Relaxed structures from a DFT study of randomly placed interstitial B atoms in Mo (Im-3m); 6.0 per 100 lattice sites

They can include metastable forms, forms that only their symmetry keeps from distorting, and reference structures, such as a clean host or a free molecule. Many lattices were held, and may come from another functional. Learned potentials proposed many of the starting structures, and made any amorphous part.

A periodic cell (12 B and 200 Mo atoms), relaxed in PBEsol with the lattice free:
212
Lattice="-3.1674 -6.3168 -12.6745 3.1568 -12.6048 6.3256 -14.2296 -1.5799 4.7476" pbc="T T T"
Mo -5.155 -7.87 -11.121
B -3.156 -7.91 -11.141
Mo -3.201 -9.474 -9.602
Mo -3.205 -6.321 -9.613
Mo -6.384 -6.261 -9.47
Mo -6.374 -9.397 -9.441
Mo -1.537 -11.028 -7.974
Mo -4.755 -7.907 -7.961
Mo -14.179 -7.841 -8.035
Mo -1.57 -14.162 -7.91
Mo -4.686 -11.001 -7.91
Mo -11.006 -7.852 -7.902
Mo -7.895 -7.855 -7.903
Mo -4.796 -4.829 -7.949
Mo -7.912 -10.989 -7.834
Mo -11.032 -11.03 -7.507
Mo -15.388 -9.378 -6.531
Mo -12.624 -12.729 -6.444
Mo -3.141 -9.45 -6.362
Mo -12.525 -9.319 -6.372
B -1.642 -7.865 -6.357
Mo -3.201 -6.339 -6.374
Mo -12.626 -6.248 -6.356
Mo -6.352 -15.773 -6.302
Mo -3.176 -15.75 -6.317
Mo -9.401 -12.613 -6.299
Mo -6.304 -12.591 -6.341
Mo -3.156 -12.611 -6.336
Mo -9.412 -9.407 -6.257
Mo -6.291 -9.436 -6.335
Mo -9.487 -6.284 -6.328
Mo -6.334 -6.316 -6.344
Mo -14.085 -11.122 -5.254
Mo -4.775 -11.056 -4.856
Mo -1.627 -17.351 -4.782
Mo -4.779 -17.329 -4.752
Mo -14.215 -14.192 -4.766
Mo -4.773 -14.202 -4.783
Mo -1.592 -14.231 -4.784
Mo -1.656 -11.104 -4.761
Mo -7.885 -7.881 -4.773
Mo -4.76 -7.885 -4.774
Mo -14.152 -7.797 -4.834
Mo -11.022 -7.842 -4.753
Mo -4.814 -4.761 -4.774
Mo -7.928 -4.745 -4.789
Mo -7.902 -17.367 -4.711
B -11.092 -15.805 -4.732
Mo -7.911 -14.195 -4.75
Mo -11.048 -13.799 -4.712
Mo -7.898 -11.029 -4.731
Mo -11.039 -10.944 -4.656
Mo -1.739 -4.752 -4.714
Mo -1.668 -7.75 -4.33
Mo -15.742 -9.543 -3.627
B -14.197 -11.037 -3.252
Mo -15.894 -6.38 -3.276
Mo -9.409 -18.972 -3.167
Mo -12.648 -15.756 -3.18
Mo -9.522 -15.774 -3.177
Mo -6.374 -15.764 -3.173
Mo -3.237 -15.808 -3.219
Mo -0.018 -15.821 -3.25
Mo -6.351 -12.659 -3.216
Mo -3.14 -12.685 -3.203
Mo -0.049 -12.603 -3.169
Mo -6.347 -9.45 -3.225
Mo -12.649 -9.444 -3.2
Mo -3.202 -9.411 -3.212
Mo -9.424 -6.355 -3.221
Mo -12.669 -6.294 -3.203
Mo -6.312 -6.333 -3.199
Mo -6.333 -3.197 -3.222
Mo -3.205 -3.146 -3.18
Mo -6.298 -18.875 -3.128
Mo -12.672 -12.572 -3.103
Mo -9.452 -12.57 -3.102
Mo -9.473 -9.461 -3.139
Mo -3.237 -6.243 -3.096
Mo -4.746 -11.042 -2.017
Mo -14.738 -4.731 -1.696
B -12.715 -4.717 -1.68
Mo -7.799 -4.741 -1.74
Mo -14.254 -17.339 -1.595
Mo -11.081 -17.342 -1.608
Mo -7.919 -17.322 -1.563
Mo -4.785 -17.327 -1.586
Mo -1.628 -14.59 -1.619
Mo -14.238 -14.174 -1.566
Mo -11.061 -14.179 -1.57
Mo -7.92 -14.194 -1.581
Mo -4.783 -14.217 -1.618
B -1.631 -12.579 -1.595
Mo -7.893 -11.062 -1.581
Mo -1.605 -10.581 -1.568
Mo -7.804 -7.961 -1.647
Mo -14.304 -7.915 -1.647
Mo -11.029 -7.87 -1.603
Mo -4.701 -7.902 -1.57
Mo -4.723 -4.747 -1.622
Mo -1.586 -4.73 -1.58
Mo -1.627 -1.575 -1.585
Mo -11.055 -11.003 -1.543
B 0.099 -9.305 -1.512
Mo -10.708 -4.828 -1.533
Mo -1.526 -7.798 -1.431
Mo -14.318 -10.942 -1.275
Mo -12.637 -18.9 -0.064
Mo -9.03 -6.453 -0.055
Mo -13.065 -6.224 -0.119
Mo -6.236 -3.155 -0.136
Mo -3.18 -3.18 -0.059
Mo -0.135 -15.854 0.01
Mo -12.655 -15.779 -0.043
Mo -9.515 -15.752 -0.017
Mo -3.263 -15.804 -0.006
Mo -6.374 -15.745 -0.016
Mo -12.567 -12.667 -0.014
Mo -9.459 -12.617 0.019
Mo -6.312 -12.61 -0.011
Mo -3.198 -12.632 -0.033
Mo -0.091 -12.613 -0.013
B -4.718 -11.063 -0.013
Mo -9.412 -9.495 0.015
Mo -6.276 -9.518 0.028
Mo -12.557 -9.337 -0.007
B -11.057 -6.354 0.004
Mo -6.159 -6.378 -0.05
Mo -3.128 -6.289 0.045
Mo -9.486 -3.098 -0.009
Mo 0.017 -3.143 -0.016
Mo -3.214 -9.468 0.097
Mo 0.033 -6.277 0.053
Mo -0.004 -9.433 0.487
Mo -14.14 -11.019 1.24
Mo -7.791 -4.69 1.16
Mo -11.114 -17.311 1.527
Mo -11.065 -4.776 1.492
Mo -4.749 -4.672 1.526
Mo -1.562 -4.659 1.532
Mo -7.91 -17.327 1.576
Mo -11.103 -14.177 1.564
Mo -7.949 -14.193 1.573
Mo -4.805 -14.218 1.587
Mo -1.636 -14.247 1.561
Mo 1.459 -14.18 1.591
Mo -7.93 -11.062 1.622
Mo -1.612 -11.114 1.637
Mo 1.573 -11.064 1.649
Mo -11.044 -11.02 1.58
Mo -7.809 -7.958 1.628
Mo -14.211 -7.853 1.649
Mo -10.991 -7.869 1.559
Mo -14.319 -4.713 1.607
Mo -7.479 -1.579 1.57
Mo -4.74 -1.547 1.579
Mo -4.71 -7.885 1.668
Mo -1.61 -7.792 1.699
Mo -4.857 -11.141 1.991
Mo -9.546 -15.765 3.128
Mo -6.324 -15.761 3.124
Mo -12.769 -15.731 3.081
Mo -12.629 -6.312 3.104
Mo -9.38 -6.315 3.115
Mo -12.699 -3.209 3.145
Mo -9.397 -3.18 3.122
Mo -3.169 -12.757 3.175
Mo -6.423 -12.684 3.235
Mo -12.681 -12.572 3.181
Mo -9.549 -12.629 3.161
Mo -0.048 -12.619 3.158
Mo -9.47 -9.481 3.194
Mo -12.6 -9.424 3.206
B -3.173 -7.854 3.235
Mo -6.286 -6.282 3.164
Mo 0.016 -6.267 3.188
Mo -3.171 -5.866 3.183
B -7.849 -4.736 3.167
Mo -6.279 -3.179 3.242
Mo -3.133 -9.857 3.286
Mo -6.361 -9.455 3.273
Mo 0.007 -9.456 3.303
Mo -11.016 -4.785 4.552
Mo -11.185 -14.206 4.713
Mo -7.975 -14.245 4.724
Mo -4.735 -14.208 4.726
Mo -1.583 -14.195 4.72
Mo -11.041 -7.899 4.71
Mo -7.951 -11.083 4.778
Mo -1.558 -11.075 4.803
Mo -11.087 -11.043 4.772
Mo 1.554 -11.007 4.763
Mo -7.867 -7.891 4.789
Mo -4.711 -7.889 4.776
Mo -1.585 -7.857 4.772
Mo -4.79 -11.084 4.886
Mo -9.634 -15.824 6.237
Mo -12.631 -6.34 6.237
Mo -9.603 -12.662 6.254
Mo -6.306 -12.694 6.32
Mo -3.131 -12.575 6.297
Mo -0.04 -12.555 6.281
Mo 3.114 -12.609 6.318
Mo -9.461 -9.509 6.36
Mo -6.35 -9.494 6.401
Mo -12.589 -9.416 6.414
Mo -8.351 -14.309 7.857
Mo -11.209 -14.199 7.918
B -6.338 -14.202 7.93
Mo -7.923 -11.484 7.915
Mo -11.088 -11.048 7.941
Mo -9.581 -12.625 9.531

A periodic cell (12 B and 200 Mo atoms), relaxed in PBEsol with the lattice free:
212
Lattice="-0.008 -6.3003 -12.5797 -12.6779 -6.321 3.1474 -6.3579 12.6645 -6.326" pbc="T T T"
Mo -7.946 4.79 -17.294
Mo -6.351 3.206 -15.753
Mo -6.361 6.332 -15.753
Mo -19.013 0.023 -15.72
Mo -15.803 -0.014 -15.689
Mo -3.164 -0.049 -15.657
Mo -12.712 0.067 -15.736
Mo -9.617 0.147 -15.705
Mo -6.438 0.136 -15.709
Mo -12.682 3.218 -15.706
Mo -9.563 3.277 -15.697
Mo -7.955 -1.489 -14.167
Mo -4.809 -1.547 -14.165
Mo -17.426 1.558 -14.163
Mo -14.267 1.602 -14.164
Mo -7.97 1.646 -14.16
Mo -4.766 1.618 -14.156
Mo -11.129 1.653 -14.163
Mo -11.1 4.795 -14.156
Mo -7.943 4.784 -14.158
Mo -17.421 -1.56 -14.135
Mo -14.262 -1.543 -14.105
Mo -11.156 -1.477 -14.111
Mo -4.776 4.771 -14.142
B -7.948 -4.708 -12.573
Mo -9.516 -3.134 -12.568
Mo -6.41 -3.125 -12.578
Mo -15.871 0.024 -12.578
Mo -12.704 0.045 -12.599
Mo -9.524 0.044 -12.595
Mo -6.376 0.021 -12.604
Mo -3.206 -0.017 -12.575
Mo -15.87 3.156 -12.597
Mo -12.692 3.197 -12.612
Mo -9.52 3.208 -12.603
Mo -6.359 3.177 -12.617
Mo -6.377 6.336 -12.615
Mo -9.523 6.355 -12.587
Mo -6.369 9.489 -12.634
Mo -3.214 -6.277 -12.51
Mo -6.337 -6.2 -12.494
Mo -15.828 -3.07 -12.489
Mo -12.607 -3.074 -12.484
Mo -3.275 -3.099 -12.534
Mo -12.587 -6.275 -12.406
Mo -4.811 1.54 -11.066
Mo -14.309 1.598 -11.085
Mo -11.111 1.612 -11.066
Mo -14.283 4.754 -11.052
Mo -11.1 4.768 -11.063
Mo -7.941 7.927 -11.056
Mo -14.291 -7.91 -10.976
Mo -11.073 -7.94 -10.963
Mo -4.737 -7.837 -10.966
Mo -4.773 -4.703 -10.961
Mo -1.606 -4.745 -10.977
Mo -4.784 -1.57 -11.005
Mo -1.604 -1.631 -10.996
Mo -14.29 -1.547 -10.977
Mo -11.1 -1.524 -10.991
Mo -7.94 -1.545 -11.011
Mo -17.47 1.584 -11.049
Mo -7.927 1.61 -11.045
Mo -7.917 4.765 -11.035
Mo -4.766 4.751 -11.027
Mo -7.881 -7.879 -10.94
Mo -14.27 -4.727 -10.868
Mo -11.072 -4.732 -10.932
Mo -7.93 -4.705 -10.572
Mo -12.76 3.158 -9.565
Mo -15.904 0.031 -9.48
Mo -6.359 -0.008 -9.477
Mo -12.749 0.051 -9.535
Mo -9.492 0.062 -9.503
Mo -3.149 2.716 -9.463
Mo -15.894 3.199 -9.5
Mo -9.499 3.161 -9.527
Mo -6.326 3.162 -9.483
Mo -12.689 6.374 -9.496
Mo -9.556 6.378 -9.478
Mo -6.396 6.385 -9.485
Mo -6.352 9.539 -9.459
Mo -12.68 -9.526 -9.408
Mo -9.441 -9.471 -9.375
Mo -12.717 -6.417 -9.416
Mo -9.498 -6.416 -9.418
Mo -6.293 -6.326 -9.351
Mo -3.154 -6.293 -9.394
Mo -15.866 -3.174 -9.419
Mo -12.671 -3.156 -9.409
Mo -3.182 -3.187 -9.425
Mo -9.563 -3.094 -9.384
Mo -6.322 -3.103 -9.389
Mo -3.193 -0.132 -9.444
Mo -14.308 1.639 -8.034
Mo -11.178 1.578 -7.967
Mo -17.52 1.675 -7.955
Mo -11.185 4.44 -8.029
Mo -4.756 4.828 -7.97
Mo -14.24 -4.854 -7.864
Mo -1.591 -4.755 -7.857
Mo -14.32 -1.568 -7.885
Mo -4.763 -1.602 -7.855
Mo -1.595 -1.632 -7.866
Mo -7.938 -1.529 -7.886
Mo -11.129 -1.191 -7.893
Mo -4.749 1.468 -7.9
Mo -7.956 1.628 -7.911
Mo -17.442 4.788 -7.915
Mo -14.304 4.789 -7.947
Mo -7.946 4.775 -7.939
B -11.143 6.447 -7.946
Mo -7.976 7.981 -7.913
Mo -4.819 8.011 -7.895
Mo -11.106 8.441 -7.937
Mo -11.088 -8.038 -7.833
Mo -7.907 -7.913 -7.822
Mo -11.102 -5.196 -7.835
Mo -7.928 -4.766 -7.758
Mo -4.753 -4.735 -7.834
B -11.127 -3.191 -7.844
Mo -12.779 0.041 -6.375
Mo -6.342 -0.001 -6.357
Mo -15.982 0.404 -6.411
Mo -5.941 3.146 -6.383
Mo -12.83 3.24 -6.402
Mo -15.932 3.324 -6.379
B -7.937 3.262 -6.397
Mo -15.773 6.365 -6.361
Mo -12.689 6.388 -6.375
Mo -9.61 6.365 -6.395
Mo -6.415 6.457 -6.362
Mo -12.689 -9.536 -6.287
Mo -6.317 -6.324 -6.257
Mo -12.697 -3.225 -6.341
Mo -9.546 -3.204 -6.316
Mo -6.348 -3.172 -6.332
Mo -3.165 -3.17 -6.31
B -15.852 -1.602 -6.338
Mo -9.538 0.02 -6.304
Mo -3.126 -0.015 -6.311
Mo -9.954 3.164 -6.308
Mo -3.068 3.186 -6.31
Mo -6.333 9.526 -6.287
Mo -9.497 9.625 -6.307
Mo -12.712 -6.437 -6.245
Mo -9.469 -6.394 -6.236
Mo -14.309 1.703 -5.095
Mo -7.956 -1.655 -4.855
Mo -8.029 1.703 -4.878
Mo -8.041 4.823 -4.858
Mo -14.297 -1.61 -4.795
Mo -11.178 -1.634 -4.805
Mo -1.508 -1.61 -4.782
Mo -11.244 1.573 -4.796
Mo -14.289 4.799 -4.754
B -3.171 4.779 -4.775
Mo -11.234 4.863 -4.765
Mo -11.096 -7.945 -4.712
Mo -14.23 -4.842 -4.699
Mo -11.087 -4.814 -4.731
Mo -7.919 -4.765 -4.716
Mo -4.741 -4.698 -4.737
Mo -4.717 -1.536 -4.74
Mo -4.752 1.579 -4.718
Mo -17.415 4.793 -4.727
Mo -5.165 4.865 -4.743
Mo -14.188 7.92 -4.699
Mo -8.327 7.948 -4.736
Mo -11.178 7.983 -4.732
B -6.312 7.952 -4.738
Mo -4.311 7.952 -4.737
Mo -12.654 -3.246 -3.253
Mo -6.332 -3.131 -3.286
Mo -6.733 0.005 -3.336
Mo -12.721 0.088 -3.254
B -9.696 1.61 -3.349
Mo -9.512 -3.226 -3.154
Mo -3.083 -3.089 -3.209
Mo -9.591 -0.402 -3.211
Mo -15.796 0.002 -3.209
Mo -2.735 -0.005 -3.226
B -4.739 0.057 -3.179
Mo -15.792 3.21 -3.207
Mo -6.396 3.229 -3.196
Mo -3.196 3.212 -3.217
Mo -9.623 3.627 -3.211
Mo -12.637 -6.342 -3.137
Mo -9.488 -6.316 -3.148
B -14.291 1.606 -3.073
Mo -12.74 3.216 -3.129
Mo -8.046 1.671 -1.997
Mo -14.188 -4.691 -1.612
Mo -11.042 -4.749 -1.565
Mo -7.868 -4.699 -1.569
Mo -4.683 -1.417 -1.617
Mo -11.087 1.593 -1.577
Mo -4.871 1.599 -1.617
B -9.446 -1.664 -1.503
Mo -13.879 -1.563 -1.544
Mo -11.432 -1.637 -1.543
Mo -7.445 -1.598 -1.536
Mo -1.535 -1.56 -1.534
Mo -1.994 1.645 -1.507
Mo -14.133 1.592 -1.079
Mo -12.547 -6.312 0.033
Mo -9.426 -3.147 0.016
Mo -9.467 0.005 -0.014
Mo -12.64 -3.275 0.123
Mo -6.299 -3.113 0.132
B -12.67 -4.824 1.637
Mo -10.663 -4.767 1.62

A periodic cell (12 B and 200 Mo atoms), relaxed in PBEsol with the lattice free:
212
Lattice="0.0038 12.5946 6.3392 -0.0013 6.2986 -12.6807 -15.8163 -0.0031 -0.0032" pbc="T T T"
Mo -9.496 6.288 -12.585
Mo -0.077 6.306 -12.646
Mo -12.602 6.39 -12.628
Mo -4.688 7.873 -11.201
Mo -11.077 7.906 -11.071
Mo -7.925 7.882 -11.109
Mo -1.578 7.879 -11.092
Mo -14.271 8.011 -11.075
Mo -6.373 6.235 -9.625
Mo -3.14 6.221 -9.565
Mo -6.317 9.386 -9.554
Mo -9.51 6.261 -9.519
Mo -12.622 6.353 -9.463
Mo -0.019 6.35 -9.456
Mo -12.675 9.449 -9.515
Mo -15.812 9.461 -9.496
Mo -3.109 9.457 -9.546
Mo -6.237 12.49 -9.474
Mo -9.606 12.562 -9.461
Mo -3.139 12.578 -9.506
Mo -9.556 9.385 -9.447
Mo -4.723 7.81 -8.362
Mo -7.918 7.803 -8.056
Mo -7.928 4.69 -8.013
Mo -4.777 4.72 -7.961
Mo -1.568 4.671 -7.951
Mo -4.786 10.914 -7.984
Mo -14.17 10.954 -7.981
Mo -14.172 14.176 -7.975
Mo -11.068 4.709 -7.95
Mo -14.198 4.763 -7.889
Mo -11.086 7.841 -7.936
Mo -14.246 7.871 -7.91
Mo -1.581 7.852 -7.94
Mo -11.087 10.975 -7.912
Mo -1.571 11.022 -7.913
Mo -11.062 14.142 -7.924
Mo -4.763 14.141 -7.93
Mo -1.563 14.145 -7.883
B -7.982 15.744 -7.899
Mo -7.949 10.866 -7.836
Mo -7.961 13.708 -7.848
Mo -6.34 3.184 -6.391
Mo -3.157 3.185 -6.368
Mo -9.54 6.248 -6.415
Mo -6.264 6.276 -6.422
Mo -3.151 6.316 -6.353
Mo -9.54 9.412 -6.361
Mo -6.281 9.378 -6.405
Mo -3.172 9.395 -6.353
Mo -15.423 12.482 -6.418
Mo -12.538 12.526 -6.393
Mo -3.599 12.51 -6.406
Mo -12.577 15.742 -6.369
Mo -6.395 15.735 -6.373
Mo -12.673 6.272 -6.325
Mo -0.012 6.297 -6.32
B -4.71 7.842 -6.348
Mo -15.809 9.396 -6.344
Mo -12.656 9.391 -6.341
Mo -9.535 12.495 -6.27
Mo -6.407 12.457 -6.273
B -1.609 12.589 -6.325
Mo -15.742 15.722 -6.34
Mo -9.49 15.705 -6.338
Mo -3.218 15.714 -6.349
Mo -3.126 18.841 -6.306
Mo -7.928 7.839 -5.172
Mo -7.923 4.764 -4.932
B -14.074 15.767 -4.883
Mo -14.24 4.709 -4.771
Mo -11.112 4.72 -4.824
Mo -4.708 4.793 -4.797
Mo -1.56 4.757 -4.788
Mo -11.094 7.836 -4.783
Mo -1.521 10.982 -4.818
Mo -11.049 14.115 -4.762
Mo -4.9 14.162 -4.808
Mo -1.51 14.182 -4.805
Mo -7.932 17.31 -4.802
Mo -4.798 17.333 -4.84
Mo -14.241 7.809 -4.745
Mo -1.572 7.88 -4.725
Mo -14.181 10.847 -4.741
Mo -11.063 10.945 -4.75
Mo -7.939 10.946 -4.716
Mo -4.829 10.904 -4.704
Mo -14.121 13.758 -4.721
Mo -7.961 14.112 -4.74
Mo -11.06 17.339 -4.74
Mo -1.566 17.274 -4.746
Mo -14.213 17.764 -4.743
Mo -4.706 7.877 -4.33
Mo -3.178 12.576 -3.63
Mo -9.555 3.241 -3.378
Mo -6.272 3.282 -3.258
Mo -12.682 3.157 -3.164
Mo -0.029 3.227 -3.23
Mo -3.094 3.253 -3.237
Mo -15.807 6.305 -3.165
Mo -12.657 6.271 -3.167
Mo -6.34 6.337 -3.155
Mo -9.53 6.359 -3.246
B -7.923 7.869 -3.162
Mo -15.81 9.404 -3.16
Mo -12.635 9.378 -3.17
Mo -15.793 12.522 -3.167
Mo -12.568 12.477 -3.225
Mo -9.467 12.544 -3.168
Mo -12.569 15.745 -3.229
Mo -9.499 15.714 -3.217
Mo -6.441 15.721 -3.216
Mo -3.581 15.721 -3.235
B -1.572 15.695 -3.179
Mo -15.386 15.756 -3.198
Mo -3.11 6.312 -3.106
Mo -9.484 9.404 -3.137
Mo -6.382 9.443 -3.056
Mo -3.132 9.487 -3.115
Mo -6.355 12.554 -3.15
Mo -7.957 4.747 -2.011
Mo -14.694 1.641 -1.562
Mo -1.58 1.599 -1.59
Mo -10.717 1.664 -1.572
Mo -8.276 1.726 -1.606
Mo -4.286 1.66 -1.578
Mo -11.083 4.744 -1.605
Mo -14.258 4.751 -1.586
Mo -4.693 4.776 -1.585
Mo -1.561 4.768 -1.568
Mo -14.232 7.856 -1.585
Mo -11.078 7.852 -1.566
Mo -14.275 10.947 -1.626
Mo -11.027 10.949 -1.612
Mo -1.593 11.059 -1.566
B -3.17 12.611 -1.627
Mo -14.23 14.136 -1.597
Mo -7.904 14.142 -1.607
Mo -4.776 14.12 -1.569
Mo -11.024 14.169 -1.645
Mo -1.599 14.153 -1.625
B -12.7 1.723 -1.471
B -6.288 1.824 -1.538
Mo -1.571 7.905 -1.549
Mo -7.896 11.013 -1.508
Mo -4.722 11.045 -1.52
Mo -4.726 7.918 -1.443
Mo -7.91 7.884 -1.151
Mo -12.648 12.55 -0.401
Mo -9.503 12.586 -0.058
Mo -9.507 15.742 -0.101
Mo -6.279 0.143 -0.033
Mo -12.663 3.222 0.039
Mo -6.338 3.242 0.037
Mo -3.11 3.248 0.045
B -7.909 4.78 0.002
Mo -15.812 6.333 0.008
Mo -12.667 6.31 -0.005
Mo -3.136 6.336 0.026
Mo -15.809 9.439 0.014
Mo -12.661 9.435 -0.005
Mo -3.133 9.46 0.05
Mo -15.803 12.573 -0.004
Mo -6.321 12.633 0.035
Mo -12.653 15.72 -0.048
Mo -15.786 15.754 -0.034
Mo -0.043 3.245 0.067
Mo -9.507 3.277 0.143
Mo -9.543 6.276 0.062
Mo -6.284 6.257 0.069
Mo -9.532 9.459 0.07
Mo -6.302 9.459 0.125
Mo -3.123 12.604 0.384
Mo -11.116 14.162 1.529
Mo -7.961 14.238 1.49
Mo -4.677 14.31 1.54
Mo -4.692 4.734 1.607
Mo -14.25 4.795 1.594
Mo -11.115 4.755 1.633
Mo -1.562 4.765 1.621
Mo -14.237 7.907 1.58
Mo -11.119 7.905 1.599
Mo -4.699 7.85 1.623
Mo -1.563 7.878 1.623
Mo -14.211 11.024 1.576
Mo -11.105 11.035 1.57
Mo -4.756 10.976 1.644
Mo -1.526 10.979 1.644
Mo -7.904 11.061 1.608
B -12.667 12.601 1.6
Mo -14.228 14.152 1.58
Mo -1.51 14.221 1.594
Mo -7.977 7.805 1.704
Mo -7.937 4.726 2.013
Mo -9.537 12.602 3.045
Mo -12.668 6.312 3.147
Mo -6.245 13.108 3.099
Mo -15.793 6.302 3.161
Mo -15.805 9.428 3.19
Mo -9.492 9.423 3.197
Mo -3.158 9.411 3.199
Mo -12.647 9.473 3.198
B -6.306 11.102 3.152
Mo -3.103 12.549 3.208
Mo -0.023 12.543 3.157
Mo -6.431 9.09 3.259
Mo -12.681 12.595 3.591
Mo -4.739 11.054 4.727
Mo -7.829 11.457 4.666
Mo -14.275 11.005 4.809
Mo -10.999 11.036 4.78
Mo -1.594 10.976 4.788
